Relaxed structures from a DFT study of a single Cu adatom on one layer of pseudomorphic Pd on Mo(110)

They can include metastable forms and reference structures, such as a clean host or a free molecule. Learned potentials proposed many of the starting structures, and made any amorphous part.

A clean slab (Mo48Pd16), relaxed in r2SCAN+rVV10 with the first 32 atoms held:
64
Lattice="10.8887 0 0 -3.6296 10.266 0 0 0 22.2" pbc="T T F"
Mo -0.001 -0.001 2
Mo 2.721 -0.001 2
Mo 5.444 -0.001 2
Mo 8.166 -0.001 2
Mo -0.908 2.566 2
Mo 1.814 2.566 2
Mo 4.536 2.566 2
Mo 7.258 2.566 2
Mo -1.815 5.132 2
Mo 0.907 5.132 2
Mo 3.629 5.132 2
Mo 6.351 5.132 2
Mo -2.723 7.699 2
Mo -0.001 7.699 2
Mo 2.721 7.699 2
Mo 5.444 7.699 2
Mo 0.907 1.282 4.223
Mo 3.629 1.282 4.223
Mo 6.351 1.282 4.223
Mo 9.073 1.282 4.223
Mo -0.001 3.849 4.223
Mo 2.721 3.849 4.223
Mo 5.444 3.849 4.223
Mo 8.166 3.849 4.223
Mo -0.908 6.415 4.223
Mo 1.814 6.415 4.223
Mo 4.536 6.415 4.223
Mo 7.258 6.415 4.223
Mo -1.815 8.982 4.223
Mo 0.907 8.982 4.223
Mo 3.629 8.982 4.223
Mo 6.351 8.982 4.223
Mo 2.705 0.01 6.42
Mo 5.428 0.01 6.42
Mo 8.15 0.01 6.42
Mo 10.872 0.01 6.42
Mo 1.798 2.577 6.42
Mo 4.52 2.577 6.42
Mo 7.242 2.577 6.42
Mo 9.965 2.577 6.42
Mo 0.891 5.143 6.42
Mo 3.613 5.143 6.42
Mo 6.335 5.143 6.42
Mo 9.057 5.143 6.42
Mo -0.017 7.71 6.42
Mo 2.706 7.71 6.42
Mo 5.428 7.71 6.42
Mo 8.15 7.71 6.42
Pd 1.333 0.981 8.536
Pd 4.055 0.981 8.536
Pd 6.777 0.981 8.536
Pd 9.499 0.981 8.536
Pd 0.425 3.548 8.536
Pd 3.147 3.548 8.536
Pd 5.87 3.548 8.536
Pd 8.592 3.548 8.536
Pd -0.482 6.114 8.536
Pd 2.24 6.114 8.536
Pd 4.962 6.114 8.536
Pd 7.684 6.114 8.536
Pd -1.389 8.681 8.536
Pd 1.333 8.681 8.536
Pd 4.055 8.681 8.536
Pd 6.777 8.681 8.536

A clean slab (Mo48Pd16), relaxed in PBEsol with the first 32 atoms held:
64
Lattice="10.8412 0 0 -3.6138 10.2212 0 0 0 22.1032" pbc="T T F"
Mo -0.001 -0.001 1.991
Mo 2.71 -0.001 1.991
Mo 5.42 -0.001 1.991
Mo 8.13 -0.001 1.991
Mo -0.904 2.554 1.991
Mo 1.806 2.554 1.991
Mo 4.517 2.554 1.991
Mo 7.227 2.554 1.991
Mo -1.808 5.11 1.991
Mo 0.903 5.11 1.991
Mo 3.613 5.11 1.991
Mo 6.323 5.11 1.991
Mo -2.711 7.665 1.991
Mo -0.001 7.665 1.991
Mo 2.71 7.665 1.991
Mo 5.42 7.665 1.991
Mo 0.903 1.277 4.204
Mo 3.613 1.277 4.204
Mo 6.323 1.277 4.204
Mo 9.034 1.277 4.204
Mo -0.001 3.832 4.204
Mo 2.71 3.832 4.204
Mo 5.42 3.832 4.204
Mo 8.13 3.832 4.204
Mo -0.904 6.387 4.204
Mo 1.806 6.387 4.204
Mo 4.517 6.387 4.204
Mo 7.227 6.387 4.204
Mo -1.808 8.943 4.204
Mo 0.903 8.943 4.204
Mo 3.613 8.943 4.204
Mo 6.323 8.943 4.204
Mo 2.691 0.012 6.392
Mo 5.402 0.012 6.392
Mo 8.112 0.012 6.392
Mo 10.822 0.012 6.392
Mo 1.788 2.567 6.392
Mo 4.498 2.567 6.392
Mo 7.208 2.567 6.392
Mo 9.919 2.567 6.392
Mo 0.884 5.123 6.392
Mo 3.595 5.123 6.392
Mo 6.305 5.123 6.392
Mo 9.015 5.123 6.392
Mo -0.019 7.678 6.392
Mo 2.691 7.678 6.392
Mo 5.401 7.678 6.392
Mo 8.112 7.678 6.392
Pd 1.327 0.977 8.494
Pd 4.037 0.977 8.494
Pd 6.748 0.977 8.494
Pd 9.458 0.977 8.494
Pd 0.424 3.532 8.494
Pd 3.134 3.532 8.494
Pd 5.844 3.532 8.494
Pd 8.555 3.532 8.494
Pd -0.48 6.087 8.494
Pd 2.231 6.087 8.494
Pd 4.941 6.087 8.494
Pd 7.651 6.087 8.494
Pd -1.383 8.643 8.494
Pd 1.327 8.643 8.494
Pd 4.037 8.643 8.494
Pd 6.748 8.643 8.494

A clean slab (Mo48Pd16), relaxed in RPBE with the first 32 atoms held:
64
Lattice="10.9981 0 0 -3.666 10.3691 0 0 0 22.4231" pbc="T T F"
Mo -0.001 -0.001 2.02
Mo 2.749 -0.001 2.02
Mo 5.498 -0.001 2.02
Mo 8.248 -0.001 2.02
Mo -0.917 2.591 2.02
Mo 1.832 2.591 2.02
Mo 4.582 2.591 2.02
Mo 7.331 2.591 2.02
Mo -1.834 5.184 2.02
Mo 0.916 5.184 2.02
Mo 3.665 5.184 2.02
Mo 6.415 5.184 2.02
Mo -2.75 7.776 2.02
Mo -0.001 7.776 2.02
Mo 2.749 7.776 2.02
Mo 5.498 7.776 2.02
Mo 0.916 1.295 4.265
Mo 3.665 1.295 4.265
Mo 6.415 1.295 4.265
Mo 9.164 1.295 4.265
Mo -0.001 3.888 4.265
Mo 2.749 3.888 4.265
Mo 5.498 3.888 4.265
Mo 8.248 3.888 4.265
Mo -0.917 6.48 4.265
Mo 1.832 6.48 4.265
Mo 4.582 6.48 4.265
Mo 7.331 6.48 4.265
Mo -1.834 9.072 4.265
Mo 0.916 9.072 4.265
Mo 3.665 9.072 4.265
Mo 6.415 9.072 4.265
Mo 2.731 0.011 6.48
Mo 5.481 0.011 6.48
Mo 8.23 0.011 6.48
Mo 10.98 0.011 6.48
Mo 1.815 2.604 6.48
Mo 4.564 2.604 6.48
Mo 7.314 2.604 6.48
Mo 10.063 2.604 6.48
Mo 0.898 5.196 6.48
Mo 3.648 5.196 6.48
Mo 6.397 5.196 6.48
Mo 9.147 5.196 6.48
Mo -0.018 7.788 6.48
Mo 2.731 7.788 6.48
Mo 5.481 7.788 6.48
Mo 8.23 7.788 6.48
Pd 1.354 0.985 8.64
Pd 4.104 0.985 8.64
Pd 6.853 0.985 8.64
Pd 9.603 0.985 8.64
Pd 0.438 3.578 8.64
Pd 3.187 3.578 8.64
Pd 5.937 3.578 8.64
Pd 8.686 3.578 8.64
Pd -0.479 6.17 8.64
Pd 2.27 6.17 8.64
Pd 5.02 6.17 8.64
Pd 7.77 6.17 8.64
Pd -1.396 8.762 8.64
Pd 1.354 8.762 8.64
Pd 4.104 8.762 8.64
Pd 6.853 8.762 8.64
